Relaxed structures from a DFT study of Cr on Zr's site in free-standing monolayer 1T-ZrSe2

They can include metastable forms and reference structures, such as a clean host or a free molecule. Learned potentials proposed many of the starting structures, and made any amorphous part.

A slab (CrSe72Zr35, charge +2, net moment 2 μB), relaxed in r2SCAN+rVV10:
108
Lattice="22.7573 0 0 -11.3786 19.7084 0 0 0 19" pbc="T T F"
Se 17.056 1.142 7.704
Se 21.107 1.15 7.838
Se 7.624 17.37 7.796
Se 3.761 17.518 7.791
Se 9.472 1.111 7.933
Se 13.277 1.118 7.864
Se 0.081 4.436 7.876
Se 3.839 4.403 7.933
Se 11.391 4.4 7.943
Se 15.185 4.405 7.895
Se 18.989 4.432 7.851
Se -1.892 7.697 7.903
Se 1.918 7.673 7.909
Se 5.719 7.65 7.937
Se 17.058 7.709 7.946
Se 3.801 10.915 7.893
Se 7.614 10.889 7.945
Se -0.023 10.958 7.896
Se 9.524 14.104 7.948
Se 1.867 14.226 7.851
Se 5.703 14.15 7.86
Se -1.948 14.255 7.924
Se -0.045 17.533 7.88
Se 5.672 1.102 7.993
Se 1.972 1.15 7.956
Se 7.606 4.392 7.96
Se 9.506 7.667 7.99
Se 13.282 7.689 7.987
Se -3.828 10.983 7.954
Se 15.137 11.011 8.033
Se -5.76 14.282 8.034
Se -3.87 17.534 7.976
Se 11.395 10.961 8.052
Se -7.747 17.507 8.139
Se 13.23 14.377 8.18
Se 11.2 17.806 8.527
Zr 18.956 0.047 9.083
Zr 5.632 16.421 9.308
Zr 15.17 0.002 9.375
Zr -1.839 3.28 9.356
Zr 17.108 3.311 9.399
Zr -0.027 13.148 9.449
Zr 3.751 13.136 9.407
Zr 1.875 16.425 9.398
Zr 7.568 0.031 9.534
Zr 11.371 0.013 9.457
Cr 0.223 0.392 9.498
Zr 1.933 3.35 9.501
Zr 5.715 3.299 9.532
Zr 9.505 3.289 9.512
Zr 13.305 3.283 9.47
Zr -3.759 6.571 9.466
Zr -0.002 6.601 9.47
Zr 3.798 6.58 9.501
Zr 7.605 6.561 9.545
Zr 11.399 6.552 9.55
Zr 15.191 6.577 9.511
Zr 5.661 9.805 9.5
Zr -5.676 9.855 9.542
Zr -1.906 9.877 9.487
Zr 1.879 9.867 9.455
Zr 7.502 12.995 9.5
Zr -3.811 13.166 9.529
Zr 9.295 16.101 9.507
Zr -1.901 16.446 9.488
Zr 3.757 0.048 9.645
Zr 9.499 9.817 9.592
Zr 13.285 9.838 9.6
Zr -7.584 13.14 9.625
Zr -5.688 16.473 9.602
Zr 11.404 13.089 9.694
Zr -9.441 16.439 9.919
Se 9.818 18.605 10.476
Se 5.835 18.647 10.821
Se 19.033 2.047 10.862
Se 3.792 15.349 10.948
Se 11.424 2.177 11.045
Se 15.247 2.154 10.966
Se 0.008 2.282 11.043
Se 17.118 5.417 11.023
Se -1.884 5.465 11.008
Se -0.001 8.785 11.041
Se 1.885 12.067 11.009
Se 0.016 15.348 11.012
Se 1.966 18.616 10.966
Se 7.611 2.211 11.098
Se 3.8 2.288 11.125
Se 13.317 5.441 11.075
Se 1.892 5.527 11.069
Se 5.685 5.498 11.092
Se 9.5 5.46 11.104
Se 7.551 8.75 11.107
Se 11.385 8.731 11.148
Se 15.205 8.728 11.119
Se -3.776 8.76 11.067
Se 3.765 8.779 11.063
Se 5.621 12.039 11.054
Se 9.401 12.013 11.14
Se -5.672 12.058 11.135
Se -1.886 12.066 11.056
Se 7.444 15.296 11.058
Se -3.779 15.354 11.104
Se -1.854 18.628 11.053
Se -5.659 18.662 11.149
Se 13.291 12.015 11.209
Se 11.231 15.285 11.212
Se -9.563 18.855 11.16
Se -7.54 15.342 11.296

A slab (CrSe72Zr35, charge +2, net moment 2 μB), relaxed in r2SCAN+rVV10:
108
Lattice="22.7573 0 0 -11.3786 19.7084 0 0 0 19" pbc="T T F"
Se 17.064 7.627 7.837
Se -3.8 10.943 7.81
Se 0.027 10.945 7.846
Se 15.14 10.961 7.837
Se -1.885 14.258 7.848
Se 21.102 0.436 7.916
Se 9.467 1.091 7.941
Se 13.296 1.077 7.929
Se 15.21 4.336 7.919
Se 11.382 4.363 7.915
Se -1.87 7.62 7.869
Se 1.921 7.629 7.908
Se 5.681 7.649 7.936
Se 9.472 7.67 7.913
Se 13.271 7.659 7.887
Se 3.803 10.947 7.91
Se 7.583 10.973 7.924
Se 11.364 10.999 7.916
Se 1.915 14.243 7.909
Se -5.712 14.276 7.87
Se 0.005 17.526 7.914
Se -3.808 17.554 7.911
Se 10.929 18.053 7.915
Se 17.164 1.034 8.007
Se 5.625 1.072 8.011
Se 3.744 4.33 8.009
Se 19.099 4.263 8.009
Se 7.56 4.361 7.95
Se 5.68 14.249 7.975
Se 9.479 14.344 8.004
Se 13.245 14.404 8.006
Se 3.804 17.5 7.977
Se 1.823 1.049 8.142
Se -0.053 4.286 8.063
Se -7.689 17.517 8.062
Se 7.494 17.463 8.068
Zr 18.931 6.594 9.395
Zr -1.888 9.853 9.365
Zr 17.067 9.851 9.378
Zr -3.787 13.142 9.366
Zr -0.01 13.131 9.419
Zr 15.179 13.093 9.395
Zr 7.557 0.023 9.535
Zr 11.358 0.002 9.498
Zr 5.672 3.272 9.539
Zr 9.479 3.283 9.494
Zr 13.282 3.276 9.482
Zr 17.092 3.253 9.514
Zr 3.801 6.53 9.531
Zr 15.156 6.549 9.454
Zr 0.066 6.61 9.463
Zr 7.585 6.564 9.492
Zr 11.371 6.563 9.455
Zr 5.683 9.832 9.493
Zr 13.251 9.849 9.452
Zr 1.914 9.866 9.455
Zr 9.481 9.862 9.477
Zr 3.783 13.13 9.501
Zr 7.568 13.118 9.504
Zr 11.366 13.173 9.509
Zr -1.874 16.43 9.459
Zr 1.887 16.416 9.503
Zr -5.617 16.456 9.465
Zr 3.769 19.699 9.508
Zr 5.646 16.396 9.625
Zr 3.725 -0.002 9.655
Zr 1.863 3.222 9.654
Zr 9.391 16.448 9.695
Zr 7.565 19.614 9.696
Cr 0.063 0.033 9.753
Zr -1.847 3.474 9.824
Zr -9.291 16.368 9.818
Se 9.498 5.482 11.049
Se 13.285 5.48 11.029
Se 17.084 5.496 11.014
Se -3.798 8.766 10.956
Se -0.034 8.78 11.003
Se 11.39 8.763 11.027
Se 15.194 8.77 10.976
Se -5.684 12.032 10.956
Se -1.924 12.025 10.955
Se 1.848 12.021 11.029
Se 13.302 12.044 11.012
Se -3.79 15.285 11.005
Se -0.041 15.293 11.031
Se 7.599 2.194 11.093
Se 11.388 2.191 11.055
Se 15.178 2.19 11.068
Se 18.987 2.157 11.116
Se 1.885 5.523 11.111
Se 5.701 5.481 11.09
Se 3.779 8.775 11.05
Se 7.593 8.764 11.05
Se 5.682 12.033 11.066
Se 9.487 12.046 11.063
Se 3.701 15.272 11.115
Se 11.365 15.36 11.113
Se -5.652 18.575 11.113
Se -1.887 18.59 11.055
Se 1.886 18.608 11.07
Se -0.027 2.114 11.186
Se 3.813 2.199 11.19
Se -1.905 5.613 11.158
Se -7.47 15.249 11.157
Se 7.533 15.291 11.171
Se -9.559 18.622 11.185
Se 5.634 18.582 11.172
Se 9.554 18.65 11.186

A slab (CrSe72Zr35, charge +2, net moment 2 μB), relaxed in r2SCAN+rVV10:
108
Lattice="22.7573 0 0 -11.3786 19.7084 0 0 0 19" pbc="T T F"
Se -1.906 14.244 7.724
Se -3.837 17.544 7.74
Se 0.018 17.547 7.742
Se 5.594 1.081 7.824
Se 9.473 1.102 7.79
Se 13.342 1.079 7.837
Se 7.563 4.393 7.827
Se 11.394 4.387 7.83
Se 15.206 4.374 7.847
Se 17.072 7.659 7.847
Se -3.811 10.928 7.778
Se 0.014 10.923 7.778
Se -5.752 14.235 7.793
Se 1.946 14.233 7.792
Se -0.03 4.389 7.946
Se 3.733 4.378 7.87
Se 19.024 4.381 7.931
Se -1.885 7.642 7.859
Se 1.891 7.65 7.862
Se 5.684 7.687 7.886
Se 9.478 7.706 7.897
Se 13.269 7.683 7.873
Se 3.837 10.94 7.851
Se 15.125 10.947 7.85
Se -7.759 17.469 7.912
Se 3.946 17.467 7.937
Se 8.425 17.709 7.875
Se 17.203 1.038 7.951
Se 1.706 1.056 7.967
Se 20.929 1.235 8.038
Se 7.608 11.013 7.979
Se 11.355 11.004 7.977
Se 5.764 14.332 8.03
Se 13.194 14.324 8.023
Se 10.859 17.805 8.013
Se 9.497 14.351 8.192
Zr 7.541 0.036 9.349
Zr -3.802 13.143 9.287
Zr -0.012 13.138 9.279
Zr -1.915 16.445 9.285
Zr -5.661 16.462 9.313
Zr 1.825 16.453 9.311
Zr 3.667 0.003 9.441
Zr 11.377 0.034 9.362
Zr 5.645 3.271 9.373
Zr 9.466 3.287 9.358
Zr 13.288 3.277 9.391
Zr 17.09 3.318 9.418
Zr 3.788 6.549 9.445
Zr -3.785 6.578 9.44
Zr 7.576 6.552 9.422
Zr 11.375 6.552 9.421
Zr 15.167 6.574 9.418
Zr 1.887 9.83 9.394
Zr 17.076 9.836 9.39
Zr -1.901 9.868 9.354
Zr 3.77 13.058 9.393
Zr 15.18 13.075 9.394
Zr 15.226 0.014 9.452
Zr 1.851 3.254 9.488
Zr 0.009 6.582 9.477
Zr 5.7 9.831 9.495
Zr 9.483 9.835 9.526
Zr 13.262 9.839 9.481
Zr 19.121 0.126 9.642
Cr 22.652 0.146 9.555
Zr -1.847 3.332 9.647
Zr 7.603 13.117 9.611
Zr 11.38 13.119 9.615
Zr -9.331 16.348 9.736
Zr 5.477 16.305 9.757
Zr 9.52 16.426 10.012
Se 7.576 2.177 10.929
Se 11.373 2.18 10.936
Se -5.65 12.073 10.933
Se -1.901 12.092 10.879
Se 1.846 12.074 10.932
Se -3.788 15.344 10.869
Se -0.032 15.339 10.868
Se -5.7 18.605 10.919
Se -1.912 18.6 10.876
Se 1.875 18.598 10.926
Se -9.652 18.674 10.948
Se 3.803 2.178 11.001
Se 15.178 2.194 10.986
Se 5.686 5.446 10.981
Se 9.479 5.441 10.969
Se 1.902 5.498 11.033
Se 13.281 5.456 10.974
Se 17.063 5.488 11
Se 7.571 8.721 11.046
Se 11.395 8.721 11.042
Se -3.786 8.822 10.967
Se -0.012 8.836 10.979
Se 3.758 8.766 11.001
Se 15.205 8.754 10.991
Se 5.76 18.617 11.02
Se 0.03 2.189 11.114
Se 18.95 2.286 11.133
Se -1.9 5.606 11.089
Se 5.617 12.03 11.063
Se 13.354 12.012 11.069
Se -7.456 15.3 11.072
Se 3.616 15.273 11.089
Se 9.481 11.999 11.161
Se 7.497 15.343 11.24
Se 9.582 18.784 11.237
Se 11.494 15.292 11.276

A slab (CrSe72Zr35, charge +1, net moment 1 μB), relaxed in r2SCAN+rVV10:
108
Lattice="22.7573 0 0 -11.3786 19.7084 0 0 0 19" pbc="T T F"
Se 5.666 1.079 7.925
Se 9.475 1.081 7.928
Se 13.28 1.081 7.928
Se 17.088 1.079 7.926
Se -0.001 4.377 7.932
Se 3.767 4.369 7.924
Se 7.578 4.376 7.909
Se 11.378 4.375 7.908
Se 15.177 4.376 7.909
Se 18.988 4.369 7.925
Se -1.886 7.663 7.95
Se 1.884 7.663 7.95
Se 5.673 7.667 7.928
Se 9.476 7.668 7.908
Se 13.278 7.667 7.907
Se 17.082 7.666 7.927
Se 7.575 10.961 7.928
Se 11.377 10.957 7.909
Se 15.179 10.962 7.927
Se 9.478 14.26 7.925
Se 13.277 14.261 7.925
Se -7.589 17.52 7.935
Se 7.586 17.52 7.934
Se 1.806 1.043 7.959
Se 20.948 1.043 7.958
Se -3.784 10.955 7.951
Se -0.001 10.951 7.963
Se 3.783 10.955 7.952
Se -5.686 14.245 7.952
Se -1.896 14.233 7.964
Se 1.894 14.233 7.964
Se 5.684 14.245 7.951
Se -3.801 17.509 7.952
Se -0.001 17.507 7.952
Se 3.799 17.509 7.952
Se 11.378 17.622 7.959
Cr -0.001 0 9.498
Zr 3.709 -0.001 9.499
Zr 7.555 0.001 9.498
Zr 11.378 0.001 9.5
Zr 15.202 0.001 9.501
Zr 19.047 0.001 9.498
Zr -1.856 3.212 9.497
Zr 1.852 3.211 9.496
Zr 5.66 3.269 9.466
Zr 9.472 3.28 9.472
Zr 13.281 3.28 9.473
Zr 17.092 3.271 9.466
Zr -3.779 6.543 9.498
Zr -0.001 6.54 9.529
Zr 3.777 6.542 9.499
Zr 7.575 6.565 9.472
Zr 11.377 6.57 9.466
Zr 15.178 6.566 9.472
Zr -1.898 9.844 9.525
Zr 1.896 9.844 9.526
Zr -5.691 9.854 9.498
Zr 5.689 9.854 9.5
Zr 9.48 9.864 9.473
Zr 13.274 9.865 9.472
Zr -3.803 13.143 9.527
Zr 0 13.139 9.534
Zr 3.801 13.143 9.527
Zr -7.603 13.165 9.499
Zr 7.601 13.166 9.499
Zr 11.377 13.17 9.466
Zr -5.716 16.439 9.532
Zr -1.905 16.429 9.527
Zr 1.904 16.429 9.527
Zr 5.714 16.439 9.531
Zr -9.525 16.496 9.499
Zr 9.522 16.498 9.498
Se -0.001 2.088 11.035
Se 7.577 2.2 11.047
Se 11.377 2.202 11.048
Se 15.178 2.201 11.048
Se 5.693 5.463 11.047
Se 9.482 5.476 11.037
Se 13.273 5.476 11.036
Se 17.062 5.464 11.047
Se 7.595 8.754 11.048
Se 11.377 8.759 11.036
Se 15.161 8.754 11.047
Se 9.493 12.046 11.048
Se 13.261 12.046 11.047
Se -9.572 18.665 11.036
Se 9.569 18.665 11.036
Se 3.79 2.19 11.061
Se 18.966 2.189 11.061
Se -1.9 5.448 11.07
Se 1.898 5.447 11.071
Se -3.803 8.747 11.07
Se 3.801 8.747 11.071
Se -0.001 8.751 11.088
Se -5.706 12.042 11.07
Se -1.902 12.041 11.092
Se 1.901 12.041 11.092
Se 5.704 12.042 11.071
Se -7.612 15.339 11.072
Se -3.801 15.333 11.09
Se -0.001 15.334 11.093
Se 3.799 15.333 11.09
Se 7.61 15.34 11.072
Se 11.377 15.331 11.061
Se -5.712 18.631 11.072
Se -1.904 18.628 11.071
Se 1.901 18.628 11.072
Se 5.71 18.63 11.072

A slab (CrSe72Zr35, charge +1, net moment 3 μB), relaxed in r2SCAN+rVV10:
108
Lattice="22.7573 0 0 -11.3786 19.7084 0 0 0 19" pbc="T T F"
Se 5.67 1.079 7.926
Se 9.477 1.082 7.931
Se 13.279 1.081 7.929
Se 17.086 1.078 7.921
Se 0.002 4.379 7.927
Se 3.771 4.371 7.924
Se 7.58 4.377 7.914
Se 11.377 4.375 7.913
Se 15.175 4.377 7.908
Se 18.987 4.371 7.918
Se -1.884 7.664 7.947
Se 1.886 7.665 7.949
Se 5.676 7.668 7.932
Se 9.477 7.668 7.915
Se 13.277 7.668 7.912
Se 17.081 7.668 7.926
Se -3.784 10.956 7.95
Se 7.577 10.961 7.934
Se 11.377 10.956 7.914
Se 15.179 10.961 7.93
Se 9.478 14.258 7.928
Se 13.278 14.259 7.927
Se -7.587 17.519 7.934
Se 7.586 17.517 7.932
Se 1.809 1.043 7.955
Se 20.949 1.042 7.951
Se 0.001 10.951 7.961
Se 3.785 10.955 7.954
Se -5.685 14.246 7.952
Se -1.895 14.234 7.962
Se 1.896 14.233 7.964
Se 5.685 14.244 7.955
Se -3.8 17.509 7.952
Se 0 17.508 7.953
Se 3.8 17.508 7.952
Se 11.379 17.619 7.957
Cr 0 0 9.492
Zr 3.708 -0.001 9.496
Zr 7.555 0 9.501
Zr 11.378 0 9.502
Zr 15.202 0 9.498
Zr 19.047 0.002 9.49
Zr -1.856 3.212 9.486
Zr 1.853 3.211 9.492
Zr 5.662 3.269 9.467
Zr 9.472 3.28 9.478
Zr 13.282 3.279 9.474
Zr 17.092 3.271 9.46
Zr -3.777 6.543 9.494
Zr 0 6.539 9.527
Zr 3.777 6.542 9.499
Zr 7.576 6.565 9.479
Zr 11.378 6.57 9.473
Zr 15.18 6.566 9.472
Zr -1.897 9.844 9.523
Zr 1.897 9.844 9.527
Zr -5.689 9.854 9.499
Zr 5.689 9.854 9.505
Zr 9.481 9.864 9.48
Zr 13.275 9.866 9.477
Zr -3.802 13.143 9.526
Zr 0 13.139 9.533
Zr 3.802 13.143 9.53
Zr -7.6 13.166 9.501
Zr 7.602 13.166 9.505
Zr 11.378 13.17 9.469
Zr -5.715 16.439 9.534
Zr -1.905 16.429 9.528
Zr 1.905 16.429 9.528
Zr 5.715 16.439 9.534
Zr -9.525 16.495 9.497
Zr 9.523 16.498 9.496
Se -0.002 2.088 11.028
Se 15.182 2.2 11.046
Se 9.483 5.475 11.043
Se 13.276 5.475 11.04
Se 17.065 5.462 11.044
Se 11.38 8.759 11.043
Se 15.164 8.753 11.049
Se -9.573 18.666 11.033
Se 9.571 18.668 11.03
Se 3.788 2.189 11.06
Se 7.576 2.199 11.05
Se 11.38 2.201 11.051
Se 18.968 2.19 11.054
Se -1.9 5.445 11.065
Se 1.898 5.446 11.068
Se 5.691 5.462 11.05
Se -3.801 8.746 11.068
Se -0.001 8.749 11.087
Se 3.8 8.746 11.073
Se 7.595 8.754 11.054
Se -5.704 12.042 11.071
Se -1.902 12.04 11.09
Se 1.9 12.041 11.092
Se 5.704 12.043 11.075
Se 9.495 12.047 11.053
Se 13.263 12.047 11.05
Se -7.612 15.34 11.073
Se -3.8 15.332 11.09
Se 0 15.334 11.092
Se 3.8 15.334 11.091
Se 7.612 15.342 11.074
Se 11.378 15.334 11.062
Se -5.713 18.631 11.072
Se -1.903 18.628 11.073
Se 1.903 18.628 11.072
Se 5.713 18.633 11.07

A slab (CrSe72Zr35, net moment 2 μB), relaxed in r2SCAN+rVV10:
108
Lattice="22.7573 0 0 -11.3786 19.7084 0 0 0 19" pbc="T T F"
Se 5.668 1.078 7.928
Se 9.476 1.08 7.93
Se 13.281 1.081 7.931
Se 17.089 1.078 7.928
Se 0.001 4.378 7.938
Se 3.768 4.369 7.928
Se 7.58 4.376 7.911
Se 11.379 4.374 7.91
Se 15.178 4.376 7.911
Se 18.989 4.37 7.928
Se 5.674 7.667 7.93
Se 9.477 7.667 7.91
Se 13.28 7.667 7.91
Se 17.083 7.667 7.93
Se 7.576 10.961 7.93
Se 11.379 10.956 7.911
Se 15.181 10.962 7.93
Se 9.479 14.26 7.928
Se 13.279 14.261 7.929
Se -7.586 17.519 7.94
Se 7.587 17.519 7.939
Se 1.808 1.043 7.963
Se 20.948 1.044 7.963
Se -1.884 7.662 7.954
Se 1.884 7.663 7.954
Se 0 10.95 7.965
Se -3.782 10.955 7.953
Se 3.783 10.954 7.953
Se -5.684 14.245 7.954
Se -1.895 14.233 7.964
Se 1.896 14.233 7.964
Se 5.684 14.245 7.953
Se -3.8 17.508 7.954
Se 0 17.507 7.953
Se 3.801 17.509 7.954
Se 11.379 17.621 7.964
Cr 0 0 9.5
Zr 3.707 -0.002 9.502
Zr 7.554 0 9.5
Zr 11.378 0 9.501
Zr 15.202 0 9.502
Zr 19.047 0.002 9.5
Zr -1.855 3.209 9.5
Zr 1.851 3.209 9.5
Zr 5.661 3.268 9.465
Zr 9.472 3.279 9.473
Zr 13.282 3.279 9.474
Zr 17.092 3.272 9.465
Zr -3.777 6.542 9.5
Zr 0 6.538 9.535
Zr 3.777 6.541 9.5
Zr 7.576 6.564 9.473
Zr 11.378 6.57 9.466
Zr 15.18 6.566 9.474
Zr -1.897 9.843 9.527
Zr 1.897 9.843 9.527
Zr -5.689 9.854 9.5
Zr 5.689 9.854 9.501
Zr 9.482 9.864 9.473
Zr 13.275 9.866 9.473
Zr -3.801 13.143 9.527
Zr 0.001 13.138 9.533
Zr 3.803 13.142 9.527
Zr -7.6 13.166 9.502
Zr 7.603 13.166 9.499
Zr 11.378 13.171 9.466
Zr -5.716 16.44 9.535
Zr -1.905 16.429 9.527
Zr 1.904 16.429 9.527
Zr 5.714 16.438 9.534
Zr 9.522 16.501 9.502
Zr 13.231 16.495 9.501
Se 0 2.088 11.037
Se 7.578 2.2 11.047
Se 11.379 2.201 11.048
Se 15.179 2.2 11.047
Se 5.695 5.463 11.047
Se 9.483 5.475 11.036
Se 13.274 5.475 11.036
Se 17.063 5.463 11.047
Se 7.596 8.753 11.047
Se 11.378 8.758 11.036
Se 15.162 8.753 11.047
Se 9.494 12.045 11.047
Se 13.262 12.044 11.047
Se -9.571 18.664 11.038
Se 9.57 18.665 11.037
Se 3.792 2.19 11.062
Se 18.965 2.189 11.062
Se -1.9 5.447 11.072
Se 1.9 5.447 11.072
Se -3.802 8.747 11.07
Se 3.803 8.747 11.07
Se 0 8.751 11.089
Se -5.704 12.042 11.071
Se -1.901 12.041 11.09
Se 1.902 12.041 11.09
Se 5.705 12.042 11.07
Se -7.61 15.338 11.073
Se -3.799 15.332 11.09
Se 0.001 15.334 11.09
Se 3.8 15.332 11.089
Se 7.611 15.339 11.072
Se 11.379 15.329 11.062
Se -5.71 18.63 11.073
Se -1.902 18.628 11.07
Se 1.902 18.627 11.071
Se 5.711 18.63 11.072

A slab (CrSe72Zr35, net moment 4 μB), relaxed in r2SCAN+rVV10:
108
Lattice="22.7573 0 0 -11.3786 19.7084 0 0 0 19" pbc="T T F"
Se 5.671 1.08 7.927
Se 9.477 1.085 7.936
Se 13.279 1.084 7.935
Se 17.086 1.078 7.924
Se 0.002 4.377 7.925
Se 3.772 4.37 7.924
Se 7.583 4.378 7.92
Se 11.377 4.377 7.924
Se 15.173 4.377 7.914
Se 18.986 4.369 7.918
Se -1.885 7.662 7.939
Se 1.888 7.663 7.944
Se 5.68 7.667 7.935
Se 9.479 7.667 7.925
Se 13.275 7.666 7.921
Se 17.077 7.666 7.926
Se -3.786 10.955 7.943
Se 3.788 10.955 7.95
Se 7.58 10.959 7.938
Se 11.377 10.954 7.92
Se 15.176 10.96 7.931
Se -5.687 14.246 7.948
Se 9.479 14.257 7.93
Se 13.277 14.259 7.928
Se -7.587 17.519 7.934
Se 7.587 17.517 7.934
Se 1.809 1.042 7.954
Se 20.949 1.042 7.953
Se 0.002 10.951 7.952
Se -1.896 14.236 7.956
Se 1.898 14.235 7.958
Se 5.687 14.245 7.953
Se -3.8 17.511 7.951
Se 0.001 17.511 7.951
Se 3.801 17.51 7.951
Se 11.379 17.619 7.957
Cr 0 0 9.491
Zr 7.554 0.001 9.501
Zr 11.378 0 9.505
Zr 15.203 0 9.501
Zr 19.047 0.003 9.491
Zr -1.856 3.21 9.487
Zr 1.851 3.208 9.489
Zr 5.66 3.268 9.467
Zr 9.472 3.28 9.486
Zr 13.281 3.279 9.483
Zr 17.091 3.273 9.46
Zr -3.776 6.543 9.488
Zr 0.001 6.538 9.52
Zr 3.777 6.541 9.497
Zr 7.575 6.565 9.486
Zr 11.378 6.57 9.484
Zr 15.18 6.567 9.478
Zr -1.897 9.844 9.512
Zr 1.897 9.843 9.517
Zr -5.689 9.854 9.494
Zr 5.689 9.854 9.505
Zr 9.481 9.864 9.487
Zr 13.275 9.867 9.483
Zr -3.802 13.143 9.517
Zr 0.001 13.139 9.522
Zr 3.803 13.143 9.524
Zr -7.601 13.166 9.499
Zr 7.603 13.168 9.503
Zr 11.377 13.171 9.47
Zr -5.715 16.439 9.53
Zr -1.905 16.43 9.522
Zr 1.905 16.429 9.523
Zr 5.715 16.439 9.532
Zr -9.525 16.496 9.496
Zr 9.524 16.503 9.498
Zr -7.671 19.706 9.496
Se -0.002 2.089 11.025
Se 15.184 2.199 11.048
Se 13.279 5.475 11.046
Se 17.069 5.463 11.043
Se 11.38 8.761 11.049
Se 15.167 8.755 11.05
Se -9.572 18.666 11.03
Se 9.571 18.668 11.03
Se 3.787 2.189 11.057
Se 7.574 2.197 11.052
Se 11.38 2.198 11.056
Se 18.969 2.19 11.053
Se -1.9 5.448 11.058
Se 1.896 5.447 11.062
Se 5.688 5.462 11.051
Se 9.481 5.474 11.05
Se -3.799 8.747 11.059
Se 3.797 8.747 11.067
Se -0.002 8.751 11.076
Se 7.592 8.755 11.058
Se -5.701 12.042 11.064
Se -1.901 12.039 11.078
Se 1.899 12.04 11.082
Se 5.702 12.044 11.072
Se 9.494 12.05 11.055
Se 13.265 12.048 11.051
Se -7.61 15.34 11.069
Se -3.799 15.331 11.083
Se 0 15.332 11.083
Se 3.799 15.333 11.086
Se 7.611 15.342 11.071
Se 11.379 15.334 11.061
Se -5.713 18.629 11.069
Se -1.903 18.625 11.071
Se 1.903 18.625 11.07
Se 5.713 18.632 11.069

A slab (CrSe72Zr35, net moment 4 μB), relaxed in HSE06:
108
Lattice="22.7534 0 0 -11.3767 19.705 0 0 0 19" pbc="T T F"
Se 5.672 1.08 7.924
Se 9.477 1.082 7.927
Se 13.278 1.082 7.927
Se 17.083 1.081 7.926
Se 0.001 4.383 7.941
Se 3.77 4.374 7.926
Se 7.581 4.379 7.907
Se 11.378 4.376 7.907
Se 15.175 4.379 7.91
Se 18.985 4.375 7.929
Se 5.674 7.668 7.93
Se 9.477 7.668 7.908
Se 13.279 7.667 7.91
Se 17.081 7.669 7.934
Se 7.574 10.959 7.928
Se 11.379 10.954 7.909
Se 15.181 10.96 7.933
Se 9.476 14.256 7.925
Se 13.28 14.256 7.927
Se -7.581 17.516 7.938
Se 7.584 17.516 7.938
Se 1.816 1.05 7.96
Se 20.938 1.051 7.961
Se -1.883 7.664 7.96
Se 1.883 7.665 7.959
Se 0.001 10.95 7.973
Se -3.781 10.954 7.96
Se 3.781 10.954 7.957
Se -5.68 14.243 7.957
Se -1.894 14.231 7.971
Se 1.894 14.231 7.97
Se 5.681 14.243 7.954
Se -3.797 17.505 7.955
Se 0 17.504 7.955
Se 3.798 17.505 7.954
Se 11.378 17.611 7.963
Cr 0.001 0 9.492
Zr 3.709 -0.002 9.495
Zr 7.554 0.001 9.495
Zr 11.377 0 9.496
Zr 15.2 0.001 9.496
Zr 19.043 0.002 9.494
Zr -1.855 3.212 9.498
Zr 1.853 3.211 9.497
Zr 5.662 3.269 9.458
Zr 9.472 3.279 9.467
Zr 13.28 3.278 9.468
Zr 17.089 3.272 9.461
Zr -3.777 6.542 9.502
Zr 0.001 6.539 9.538
Zr 3.777 6.541 9.499
Zr 7.575 6.564 9.468
Zr 11.377 6.569 9.464
Zr 15.177 6.566 9.472
Zr -1.897 9.843 9.532
Zr 1.897 9.842 9.532
Zr -5.688 9.852 9.503
Zr 5.688 9.853 9.499
Zr 9.479 9.862 9.468
Zr 13.273 9.864 9.471
Zr -3.801 13.141 9.531
Zr 0 13.137 9.539
Zr 3.801 13.14 9.529
Zr -7.599 13.163 9.499
Zr 7.6 13.164 9.494
Zr 11.375 13.167 9.46
Zr -5.713 16.436 9.533
Zr -1.904 16.427 9.529
Zr 1.904 16.427 9.527
Zr 5.712 16.435 9.532
Zr -9.522 16.49 9.495
Zr 9.52 16.496 9.497
Se 0 2.095 11.029
Se 7.577 2.199 11.038
Se 11.376 2.2 11.039
Se 15.175 2.199 11.039
Se 5.695 5.461 11.039
Se 9.481 5.473 11.028
Se 13.271 5.473 11.029
Se 17.058 5.46 11.043
Se 7.595 8.751 11.04
Se 11.375 8.756 11.029
Se 15.157 8.751 11.044
Se 9.492 12.043 11.038
Se 13.259 12.042 11.041
Se -9.563 18.657 11.027
Se 9.561 18.657 11.029
Se 3.794 2.188 11.053
Se 18.96 2.187 11.055
Se -1.902 5.447 11.071
Se 1.902 5.447 11.069
Se -3.803 8.745 11.071
Se 0 8.749 11.092
Se 3.803 8.745 11.068
Se -5.705 12.039 11.07
Se -1.902 12.038 11.093
Se 1.901 12.038 11.092
Se 5.704 12.038 11.066
Se -7.608 15.334 11.068
Se -3.799 15.329 11.089
Se -0.001 15.332 11.09
Se 3.798 15.329 11.087
Se 7.607 15.333 11.066
Se 11.377 15.325 11.054
Se -5.707 18.627 11.065
Se -1.902 18.625 11.065
Se 1.9 18.625 11.065
Se 5.706 18.626 11.065
